Relaxed surfaces of La2GeSiBeB (P63mc)

Miller indices refer to the conventional cell with roughly a = 3.8 Å, c = 17.6 Å. A slab's termination, or an adsorbate's site, needn't be the most stable one. Unless it was free, the lattice is the bulk crystal's, which may come from another functional.

A (10-14) slab (8 B, 8 Be, 8 Ge, 16 La and 8 Si atoms), relaxed in PBEsol with the first 24 atoms held:
48
Lattice="3.8047 0 0 0 22.068 0 0 0 24.4733" pbc="T T F"
Be 1.902 4.337 10.471
B 0 9.843 10.463
Ge 1.902 15.39 10.485
Si 0 20.909 10.487
La 1.902 1.22 10.889
La 1.902 12.254 10.889
La 0 6.825 10.954
La 0 17.859 10.954
B 1.902 20.221 11.344
Ge 0 3.7 11.366
Si 1.902 9.22 11.368
Be 0 14.715 11.352
Be 0 2.369 13.113
B 1.902 7.875 13.106
Ge 0 13.422 13.128
Si 1.902 18.942 13.13
La 0 10.286 13.532
La 0 21.32 13.532
La 1.902 4.857 13.597
La 1.902 15.891 13.597
Ge 1.902 1.732 14.008
Si 0 7.252 14.011
Be 1.902 12.747 13.994
B 0 18.253 13.986
Ge 0 17.568 7.86
Si 1.902 0.799 8.008
Be 0 6.48 8.033
La 0 3.167 8.212
La 0 14.22 8.183
La 1.902 19.874 8.196
La 1.902 8.945 8.324
B 1.902 11.974 8.284
Ge 1.902 5.673 8.578
Be 1.902 16.814 8.71
Si 0 11.227 8.811
B 0 0.251 8.943
B 0 5.796 15.542
Si 0 16.968 15.658
Be 1.902 0.259 15.771
Ge 1.902 11.488 15.933
La 1.902 8.204 16.156
B 1.902 16.221 16.191
La 0 2.806 16.271
La 0 14.018 16.305
La 1.902 19.251 16.291
Be 0 10.652 16.437
Si 1.902 5.234 16.492
Ge 0 21.581 16.623

A (10-10) slab (8 B, 8 Be, 8 Ge, 16 La and 8 Si atoms), relaxed in PBEsol:
48
Lattice="3.8047 0 0 0 17.7 0 0 0 28.8197" pbc="T T F"
La 0 4.546 7.977
La 0 17.552 8.052
Ge 1.902 2.251 8.825
Be 1.902 11.144 8.845
Si 1.902 6.463 9.116
B 1.902 16.068 9.387
Ge 0 11.17 9.672
Be 0 2.261 10.047
B 0 6.373 10.176
Si 0 15.769 10.303
La 1.902 8.809 10.917
La 1.902 13.517 10.918
La 1.902 4.452 11.237
La 1.902 0.16 11.337
Be 0 11.149 11.935
Si 0 6.686 12.237
Ge 0 2.326 12.351
B 0 15.653 12.371
Ge 1.902 11.172 13.072
B 1.902 6.678 13.293
Si 1.902 15.601 13.394
Be 1.902 2.309 13.503
La 0 8.91 14.25
La 0 13.401 14.285
La 0 4.551 14.535
La 0 0.06 14.57
Be 1.902 11.159 15.316
Si 1.902 6.751 15.425
B 1.902 15.528 15.527
Ge 1.902 2.322 15.747
B 0 6.803 16.449
Ge 0 11.176 16.468
Si 0 15.536 16.583
Be 0 2.299 16.884
La 1.902 9.01 17.483
La 1.902 13.302 17.583
La 1.902 4.667 17.901
La 1.902 17.659 17.903
Si 0 6.919 18.517
B 0 15.223 18.644
Be 0 11.111 18.772
Ge 0 2.32 19.147
B 1.902 7.218 19.433
Si 1.902 15.313 19.704
Be 1.902 2.294 19.975
Ge 1.902 11.101 19.995
La 0 8.702 20.767
La 0 13.396 20.843

A (10-12) slab (8 B, 8 Be, 8 Ge, 16 La and 8 Si atoms), relaxed in PBEsol with the first 18 atoms held:
48
Lattice="3.8047 0 0 0 18.887 0 0 0 27.9914" pbc="T T F"
Be 1.902 0.222 12.169
Ge 0 9.688 12.177
La 1.902 7.174 12.414
La 0 16.617 12.414
Si 0 4.778 12.693
B 1.902 14.183 12.679
B 1.902 4.357 13.709
Si 0 13.838 13.723
La 0 1.98 13.996
La 1.902 11.424 13.996
Be 0 8.899 14.228
Ge 1.902 18.365 14.236
Ge 1.902 8.538 15.265
Be 0 17.959 15.257
La 0 6.024 15.501
La 1.902 15.468 15.501
Si 1.902 3.628 15.781
B 0 13.034 15.767
La 0 4.267 7.876
Ge 1.902 2.001 7.994
Be 0 11.085 8.108
Ge 1.902 10.785 8.89
Be 0 1.475 9.01
La 1.902 17.694 9.242
La 0 8.27 9.376
Si 1.902 5.842 9.716
B 0 15.624 9.993
B 0 5.456 10.696
Si 1.902 15.022 10.71
La 0 12.646 10.798
La 1.902 3.083 10.932
Ge 0 0.538 11.058
Be 1.902 10.052 11.064
B 0 3.279 16.702
Si 1.902 12.7 16.752
La 0 10.264 16.991
La 1.902 0.785 17.112
Be 1.902 7.832 17.409
Ge 0 17.178 17.425
Be 1.902 16.57 18.186
La 1.902 4.997 18.543
Ge 0 7.479 18.573
B 1.902 11.729 18.6
La 0 14.226 18.584
Si 0 2.595 18.679
B 1.902 2.506 19.182
Si 0 11.51 19.659
La 1.902 9.306 20.111

A (10-13) slab (8 B, 8 Be, 8 Ge, 16 La and 8 Si atoms), relaxed in PBEsol with the first 18 atoms held:
48
Lattice="3.8047 0 0 1.9023 20.2731 0 0 0 26.6675" pbc="T T F"
Si 1.902 2.13 11.429
La 3.805 4.541 11.518
Ge 1.902 7.062 11.667
Ge 1.902 16.931 12.147
La 3.805 19.44 12.29
B 3.805 1.56 12.368
B 3.805 11.429 12.848
La 1.902 13.875 12.956
Be 3.805 16.374 13.094
Be 1.902 5.97 13.573
La 3.805 8.5 13.729
Si 1.902 10.928 13.826
Si 3.805 0.524 14.306
La 1.902 2.935 14.394
Ge 3.805 5.455 14.544
Ge 3.805 15.324 15.023
La 1.902 17.834 15.167
B 3.805 20.226 15.245
Be 1.902 9.389 8.009
La 3.805 11.815 7.976
Si 1.902 13.993 8.377
La 1.902 6.138 8.6
Ge 3.805 8.657 8.631
Si 3.805 3.77 8.71
La 3.805 0.851 9.275
Ge 3.805 18.845 9.274
B 1.902 3.337 9.715
La 3.805 15.626 9.982
B 1.902 12.983 10.143
Be 1.902 18.203 10.214
Be 3.805 7.522 10.611
La 1.902 10.105 10.872
Si 3.805 12.522 11.01
B 1.902 9.885 15.651
La 3.805 12.281 15.814
Be 1.902 14.821 16.093
Be 3.805 4.18 16.472
Si 3.805 9.361 16.494
La 1.902 6.838 16.886
Si 3.805 19.144 17.077
La 3.805 1.219 17.41
Ge 1.902 3.54 17.426
B 1.902 18.472 17.703
Ge 1.902 13.658 18.086
La 3.805 16.268 18.111
B 3.805 8.467 18.209
La 1.902 10.244 18.729
Be 3.805 12.874 18.687

A (11-28) slab (16 B, 16 Be, 16 Ge, 32 La and 16 Si atoms), relaxed in PBEsol with the first 48 atoms held:
96
Lattice="6.5898 0 0 0 23.343 0 0 0 25.8087" pbc="T T F"
B 1.098 1.355 10.721
Si 5.492 1.385 10.747
La 0 4.254 10.705
Ge 1.098 7.218 10.745
Be 5.492 7.2 10.729
B 5.492 13.026 10.721
Si 1.098 13.057 10.747
La 0 15.926 10.705
Be 1.098 18.872 10.729
Ge 5.492 18.89 10.745
La 0 10.173 10.776
La 0 21.845 10.776
La 3.295 3.014 12.147
La 3.295 14.685 12.147
Si 2.197 0.145 12.189
B 4.393 0.114 12.163
Be 2.197 5.96 12.172
Ge 4.393 5.978 12.187
La 3.295 8.933 12.219
B 2.197 11.786 12.163
Si 4.393 11.816 12.189
Ge 2.197 17.65 12.187
Be 4.393 17.632 12.172
La 3.295 20.604 12.219
La 0 1.774 13.59
Ge 1.098 4.738 13.63
Be 5.492 4.72 13.614
B 5.492 10.546 13.606
Si 1.098 10.576 13.632
La 0 13.445 13.59
Be 1.098 16.391 13.614
Ge 5.492 16.409 13.63
B 1.098 22.217 13.606
Si 5.492 22.248 13.632
La 0 7.693 13.661
La 0 19.364 13.661
La 3.295 0.533 15.032
B 2.197 9.305 15.048
La 3.295 12.205 15.032
B 4.393 20.977 15.048
Be 2.197 3.48 15.057
Ge 4.393 3.498 15.072
La 3.295 6.452 15.104
Si 4.393 9.336 15.074
Ge 2.197 15.169 15.072
Be 4.393 15.151 15.057
La 3.295 18.124 15.104
Si 2.197 21.008 15.074
Ge 1.212 9.946 7.686
Ge 5.378 21.618 7.686
La 0.07 6.698 7.822
La 6.519 18.37 7.822
La 6.558 1.132 7.917
La 0.032 12.803 7.917
Si 5.515 3.868 8.02
Be 5.72 9.638 8.007
Si 1.074 15.539 8.02
Be 0.87 21.31 8.007
B 0.947 3.898 8.302
B 5.643 15.57 8.302
Ge 4.362 8.39 9.147
Ge 2.228 20.062 9.147
La 3.259 5.455 9.217
Be 2.133 8.528 9.222
La 3.331 17.126 9.217
Be 4.457 20.199 9.222
Si 2.187 2.576 9.309
La 3.294 11.433 9.338
Si 4.403 14.247 9.309
La 3.296 23.104 9.338
B 4.416 2.636 9.404
B 2.174 14.308 9.404
B 5.469 8.054 16.38
B 1.12 19.725 16.38
Si 1.099 8.128 16.501
La 0.002 10.942 16.47
Si 5.491 19.799 16.501
La 6.587 22.614 16.47
Be 5.426 2.185 16.595
Ge 1.068 2.29 16.637
La 0.032 5.247 16.588
Be 1.164 13.856 16.595
Ge 5.521 13.961 16.637
La 6.558 16.918 16.588
B 2.334 6.796 17.513
B 4.256 18.467 17.513
Be 2.424 1.036 17.781
Si 4.362 6.853 17.778
Be 4.166 12.707 17.781
Si 2.228 18.525 17.778
La 3.247 9.58 17.893
La 3.343 21.251 17.893
La 3.3 3.996 17.984
La 3.29 15.667 17.984
Ge 4.509 0.773 18.136
Ge 2.081 12.445 18.136
